Relaxed surfaces of MgTa2B6 (R-3m)

Miller indices refer to the conventional cell with roughly a = 5.3 Å, c = 10.1 Å. A slab's termination, or an adsorbate's site, needn't be the most stable one. Unless it was free, the lattice is the bulk crystal's, which may come from another functional.

A (11-23) slab (30 B, 5 Mg and 10 Ta atoms), relaxed in r2SCAN:
45
Lattice="4.538 0 0 -1.4369 8.6498 0 0 0 23.9173" pbc="T T F"
B 1.76 2.61 7.549
B 2.842 5.463 7.522
Mg 1.645 7.537 7.464
B -0.724 8.414 7.55
Ta 4.16 1.772 7.895
Ta 0.598 4.639 7.899
B 2.894 3.833 7.96
B -0.642 6.743 8.037
B 1.839 0.955 8.06
B 2.887 0.567 9.507
B 3.94 3.474 9.535
B 0.431 6.378 9.492
Mg 1.681 2.656 9.898
Ta 2.725 5.542 9.87
Ta -0.834 8.424 9.924
B 3.936 1.838 10.213
B 0.439 4.747 10.213
B 1.452 7.608 10.198
B 0.43 1.469 11.618
B 1.464 4.367 11.614
B 2.488 7.238 11.62
Ta 2.715 0.664 11.949
Ta 3.715 3.539 11.969
Mg 0.227 6.426 11.959
B 1.462 2.733 12.3
B 2.504 5.615 12.298
B -1.01 8.485 12.304
B 2.494 2.364 13.705
B 3.54 5.245 13.72
B 0.015 8.105 13.705
Mg 0.211 1.547 14.02
Ta 1.289 4.428 13.993
Ta 2.268 7.31 14.048
B 2.489 0.729 14.383
B 3.542 3.635 14.41
B 0.024 6.474 14.425
B 0.053 3.247 15.857
B 1.097 6.109 15.88
B 3.535 0.37 15.958
Ta 2.27 2.43 16.022
Ta -0.144 8.214 16.018
B 0.132 1.593 16.368
B 1.178 4.439 16.368
B 2.15 7.389 16.396
Mg 3.348 5.315 16.453

A (11-23) slab with H added as an adsorbate (60 B, 1 H, 10 Mg and 20 Ta atoms), relaxed in r2SCAN with the first 48 atoms held:
91
Lattice="-9.0759 0 0 -3.1011 -8.6498 0 0 0 23.9173" pbc="T T F"
Mg -5.994 -1.112 6.214
Mg -1.456 -1.112 6.214
B -10.417 -6.04 6.299
B -5.879 -6.04 6.299
B -9.335 -3.186 6.272
B -4.797 -3.186 6.272
B -8.363 -0.236 6.3
B -3.825 -0.236 6.3
Ta -8.017 -6.878 6.645
Ta -3.479 -6.878 6.645
Ta -7.041 -4.011 6.649
Ta -2.503 -4.011 6.649
B -9.283 -4.817 6.71
B -4.745 -4.817 6.71
B -10.338 -7.694 6.81
B -5.8 -7.694 6.81
B -8.281 -1.906 6.787
B -3.743 -1.906 6.787
B -7.208 -2.271 8.242
B -2.67 -2.271 8.242
B -9.289 -8.082 8.257
B -4.752 -8.082 8.257
B -8.237 -5.176 8.285
B -3.699 -5.176 8.285
Mg -10.496 -5.994 8.648
Mg -5.958 -5.994 8.648
Ta -9.452 -3.108 8.62
Ta -4.914 -3.108 8.62
Ta -8.473 -0.225 8.674
Ta -3.935 -0.225 8.674
B -6.187 -1.042 8.948
B -1.649 -1.042 8.948
B -8.241 -6.811 8.963
B -3.703 -6.811 8.963
B -7.2 -3.903 8.963
B -2.662 -3.903 8.963
B -7.209 -7.18 10.368
B -2.671 -7.18 10.368
B -6.175 -4.283 10.364
B -1.637 -4.283 10.364
B -5.151 -1.412 10.37
B -0.613 -1.412 10.37
Ta -9.462 -7.986 10.699
Ta -4.924 -7.986 10.699
Ta -8.462 -5.111 10.719
Ta -3.924 -5.111 10.719
Mg -7.412 -2.224 10.709
Mg -2.874 -2.224 10.709
B -10.716 -5.915 11.05
B -5.132 -3.036 11.048
B -6.176 -5.916 11.052
B -9.679 -3.035 11.053
B -8.649 -0.164 11.053
B -4.11 -0.166 11.054
B -9.679 -6.291 12.45
B -5.148 -6.286 12.459
B -8.639 -3.404 12.467
B -4.098 -3.408 12.473
B -7.627 -0.545 12.452
B -3.087 -0.547 12.458
Ta -6.354 -4.224 12.748
Mg -7.431 -7.104 12.773
Mg -2.897 -7.105 12.77
Ta -1.8 -4.242 12.765
Ta -5.368 -1.343 12.798
Ta -0.829 -1.326 12.789
B -9.684 -7.925 13.12
B -5.153 -7.918 13.135
B -8.635 -5.015 13.164
B -4.096 -5.013 13.168
B -7.612 -2.172 13.166
B -3.072 -2.185 13.18
B -7.61 -5.397 14.62
B -3.077 -5.402 14.608
B -6.541 -2.539 14.621
B -2.031 -2.52 14.639
B -8.648 -8.28 14.712
B -4.114 -8.278 14.713
Ta -9.915 -6.281 14.74
Ta -5.387 -6.223 14.774
Ta -7.79 -0.425 14.763
Ta -3.256 -0.426 14.766
B -7.52 -7.056 15.129
B -2.979 -7.054 15.132
B -6.485 -4.207 15.131
Mg -8.806 -3.277 15.07
B -5.496 -1.259 15.147
B -2.039 -4.174 15.159
B -0.967 -1.258 15.156
Mg -4.328 -3.327 15.25
H -10.295 -4.54 16.052

A (11-23) slab with H added as an adsorbate (60 B, 1 H, 10 Mg and 20 Ta atoms), relaxed in r2SCAN with the first 48 atoms held:
91
Lattice="-9.0759 0 0 -3.1011 -8.6498 0 0 0 23.9173" pbc="T T F"
Mg -5.994 -1.112 6.214
Mg -1.456 -1.112 6.214
B -10.417 -6.04 6.299
B -5.879 -6.04 6.299
B -9.335 -3.186 6.272
B -4.797 -3.186 6.272
B -8.363 -0.236 6.3
B -3.825 -0.236 6.3
Ta -8.017 -6.878 6.645
Ta -3.479 -6.878 6.645
Ta -7.041 -4.011 6.649
Ta -2.503 -4.011 6.649
B -9.283 -4.817 6.71
B -4.745 -4.817 6.71
B -10.338 -7.694 6.81
B -5.8 -7.694 6.81
B -8.281 -1.906 6.787
B -3.743 -1.906 6.787
B -7.208 -2.271 8.242
B -2.67 -2.271 8.242
B -9.289 -8.082 8.257
B -4.752 -8.082 8.257
B -8.237 -5.176 8.285
B -3.699 -5.176 8.285
Mg -10.496 -5.994 8.648
Mg -5.958 -5.994 8.648
Ta -9.452 -3.108 8.62
Ta -4.914 -3.108 8.62
Ta -8.473 -0.225 8.674
Ta -3.935 -0.225 8.674
B -6.187 -1.042 8.948
B -1.649 -1.042 8.948
B -8.241 -6.811 8.963
B -3.703 -6.811 8.963
B -7.2 -3.903 8.963
B -2.662 -3.903 8.963
B -7.209 -7.18 10.368
B -2.671 -7.18 10.368
B -6.175 -4.283 10.364
B -1.637 -4.283 10.364
B -5.151 -1.412 10.37
B -0.613 -1.412 10.37
Ta -9.462 -7.986 10.699
Ta -4.924 -7.986 10.699
Ta -8.462 -5.111 10.719
Ta -3.924 -5.111 10.719
Mg -7.412 -2.224 10.709
Mg -2.874 -2.224 10.709
B -6.177 -5.915 11.047
B -9.673 -3.034 11.048
B -10.713 -5.918 11.052
B -5.139 -3.029 11.055
B -8.645 -0.165 11.056
B -4.117 -0.162 11.055
B -9.684 -6.285 12.457
B -5.144 -6.281 12.452
B -8.64 -3.404 12.471
B -4.103 -3.403 12.47
B -7.628 -0.545 12.459
B -3.086 -0.541 12.452
Ta -6.358 -4.23 12.74
Ta -1.815 -4.221 12.745
Mg -7.432 -7.092 12.762
Mg -2.891 -7.1 12.771
Ta -5.361 -1.337 12.828
Ta -0.835 -1.34 12.8
B -9.69 -7.923 13.144
B -5.146 -7.908 13.12
B -8.642 -5.01 13.165
B -4.094 -5.015 13.154
B -7.615 -2.177 13.181
B -3.08 -2.174 13.18
B -8.659 -8.266 14.649
B -7.602 -5.395 14.609
B -3.058 -5.399 14.605
B -6.578 -2.55 14.63
B -2.019 -2.535 14.634
B -4.11 -8.273 14.733
Ta -3.225 -0.388 14.733
Ta -9.921 -6.211 14.773
Ta -5.383 -6.225 14.763
Ta -7.818 -0.422 14.774
B -7.527 -7.057 15.115
B -2.977 -7.049 15.125
B -6.493 -4.203 15.134
B -1.949 -4.202 15.129
Mg -4.311 -3.392 15.094
Mg -8.849 -3.335 15.218
B -0.968 -1.254 15.154
B -5.566 -1.24 15.194
H -4.761 -1.436 16.143

A (11-23) slab with N added as an adsorbate (60 B, 10 Mg, 1 N and 20 Ta atoms), relaxed in r2SCAN with the first 48 atoms held:
91
Lattice="-9.0759 0 0 -3.1011 -8.6498 0 0 0 23.9173" pbc="T T F"
Mg -5.994 -1.112 6.214
Mg -1.456 -1.112 6.214
B -10.417 -6.04 6.299
B -5.879 -6.04 6.299
B -9.335 -3.186 6.272
B -4.797 -3.186 6.272
B -8.363 -0.236 6.3
B -3.825 -0.236 6.3
Ta -8.017 -6.878 6.645
Ta -3.479 -6.878 6.645
Ta -7.041 -4.011 6.649
Ta -2.503 -4.011 6.649
B -9.283 -4.817 6.71
B -4.745 -4.817 6.71
B -10.338 -7.694 6.81
B -5.8 -7.694 6.81
B -8.281 -1.906 6.787
B -3.743 -1.906 6.787
B -7.208 -2.271 8.242
B -2.67 -2.271 8.242
B -9.289 -8.082 8.257
B -4.752 -8.082 8.257
B -8.237 -5.176 8.285
B -3.699 -5.176 8.285
Mg -10.496 -5.994 8.648
Mg -5.958 -5.994 8.648
Ta -9.452 -3.108 8.62
Ta -4.914 -3.108 8.62
Ta -8.473 -0.225 8.674
Ta -3.935 -0.225 8.674
B -6.187 -1.042 8.948
B -1.649 -1.042 8.948
B -8.241 -6.811 8.963
B -3.703 -6.811 8.963
B -7.2 -3.903 8.963
B -2.662 -3.903 8.963
B -7.209 -7.18 10.368
B -2.671 -7.18 10.368
B -6.175 -4.283 10.364
B -1.637 -4.283 10.364
B -5.151 -1.412 10.37
B -0.613 -1.412 10.37
Ta -9.462 -7.986 10.699
Ta -4.924 -7.986 10.699
Ta -8.462 -5.111 10.719
Ta -3.924 -5.111 10.719
Mg -7.412 -2.224 10.709
Mg -2.874 -2.224 10.709
B -5.133 -3.033 11.044
B -10.714 -5.917 11.057
B -6.177 -5.919 11.052
B -9.674 -3.035 11.052
B -8.647 -0.162 11.052
B -4.113 -0.165 11.052
B -9.679 -6.296 12.447
B -5.146 -6.288 12.451
B -8.641 -3.405 12.482
B -4.105 -3.401 12.469
B -7.626 -0.539 12.456
B -3.093 -0.54 12.453
Ta -6.35 -4.219 12.735
Mg -7.429 -7.103 12.757
Mg -2.886 -7.102 12.77
Ta -1.813 -4.208 12.756
Ta -5.375 -1.338 12.797
Ta -0.835 -1.342 12.788
B -9.683 -7.92 13.119
B -5.149 -7.924 13.123
B -4.089 -5.014 13.149
B -8.646 -5.02 13.169
B -7.625 -2.174 13.185
B -3.077 -2.173 13.17
B -7.548 -5.41 14.55
B -3.1 -5.391 14.584
B -6.55 -2.539 14.642
B -2.02 -2.5 14.595
B -8.654 -8.269 14.693
B -4.102 -8.281 14.69
Ta -5.357 -6.211 14.774
Ta -7.788 -0.428 14.772
Ta -3.257 -0.42 14.763
Ta -9.88 -6.172 14.877
B -7.489 -7.057 15.09
B -2.99 -7.043 15.107
B -6.466 -4.211 15.101
B -0.956 -1.262 15.139
B -5.5 -1.246 15.143
Mg -4.332 -3.318 15.201
B -2.028 -4.16 15.255
Mg -8.758 -3.27 15.426
N -10.079 -4.681 16.118

A (11-23) slab with N added as an adsorbate (60 B, 10 Mg, 1 N and 20 Ta atoms), relaxed in r2SCAN with the first 48 atoms held:
91
Lattice="-9.0759 0 0 -3.1011 -8.6498 0 0 0 23.9173" pbc="T T F"
Mg -5.994 -1.112 6.214
Mg -1.456 -1.112 6.214
B -10.417 -6.04 6.299
B -5.879 -6.04 6.299
B -9.335 -3.186 6.272
B -4.797 -3.186 6.272
B -8.363 -0.236 6.3
B -3.825 -0.236 6.3
Ta -8.017 -6.878 6.645
Ta -3.479 -6.878 6.645
Ta -7.041 -4.011 6.649
Ta -2.503 -4.011 6.649
B -9.283 -4.817 6.71
B -4.745 -4.817 6.71
B -10.338 -7.694 6.81
B -5.8 -7.694 6.81
B -8.281 -1.906 6.787
B -3.743 -1.906 6.787
B -7.208 -2.271 8.242
B -2.67 -2.271 8.242
B -9.289 -8.082 8.257
B -4.752 -8.082 8.257
B -8.237 -5.176 8.285
B -3.699 -5.176 8.285
Mg -10.496 -5.994 8.648
Mg -5.958 -5.994 8.648
Ta -9.452 -3.108 8.62
Ta -4.914 -3.108 8.62
Ta -8.473 -0.225 8.674
Ta -3.935 -0.225 8.674
B -6.187 -1.042 8.948
B -1.649 -1.042 8.948
B -8.241 -6.811 8.963
B -3.703 -6.811 8.963
B -7.2 -3.903 8.963
B -2.662 -3.903 8.963
B -7.209 -7.18 10.368
B -2.671 -7.18 10.368
B -6.175 -4.283 10.364
B -1.637 -4.283 10.364
B -5.151 -1.412 10.37
B -0.613 -1.412 10.37
Ta -9.462 -7.986 10.699
Ta -4.924 -7.986 10.699
Ta -8.462 -5.111 10.719
Ta -3.924 -5.111 10.719
Mg -7.412 -2.224 10.709
Mg -2.874 -2.224 10.709
B -10.715 -5.918 11.049
B -9.672 -3.035 11.042
B -5.132 -3.034 11.04
B -6.177 -5.92 11.057
B -8.649 -0.163 11.056
B -4.108 -0.162 11.058
B -7.622 -0.544 12.448
B -9.688 -6.286 12.454
B -5.144 -6.279 12.462
B -8.645 -3.404 12.464
B -4.098 -3.409 12.471
B -3.087 -0.537 12.461
Ta -6.344 -4.207 12.736
Ta -1.815 -4.223 12.74
Mg -7.43 -7.097 12.811
Mg -2.89 -7.1 12.76
Ta -5.366 -1.352 12.782
Ta -0.835 -1.342 12.792
B -9.684 -7.923 13.131
B -5.151 -7.915 13.155
B -8.639 -5.015 13.16
B -4.098 -5.02 13.154
B -7.625 -2.176 13.173
B -3.075 -2.178 13.173
B -8.678 -8.29 14.632
B -4.057 -8.307 14.602
B -7.605 -5.374 14.577
B -3.065 -5.406 14.634
B -6.536 -2.54 14.603
B -2.016 -2.54 14.644
Ta -9.922 -6.21 14.774
Ta -3.243 -0.452 14.835
Ta -7.788 -0.449 14.76
Ta -5.375 -6.214 14.874
B -2.951 -7.082 15.096
B -6.479 -4.207 15.097
B -1.92 -4.211 15.122
B -5.481 -1.259 15.127
Mg -8.829 -3.33 15.231
Mg -4.289 -3.335 15.205
B -0.951 -1.258 15.152
B -7.628 -7.016 15.282
N -6.481 -7.424 16.072
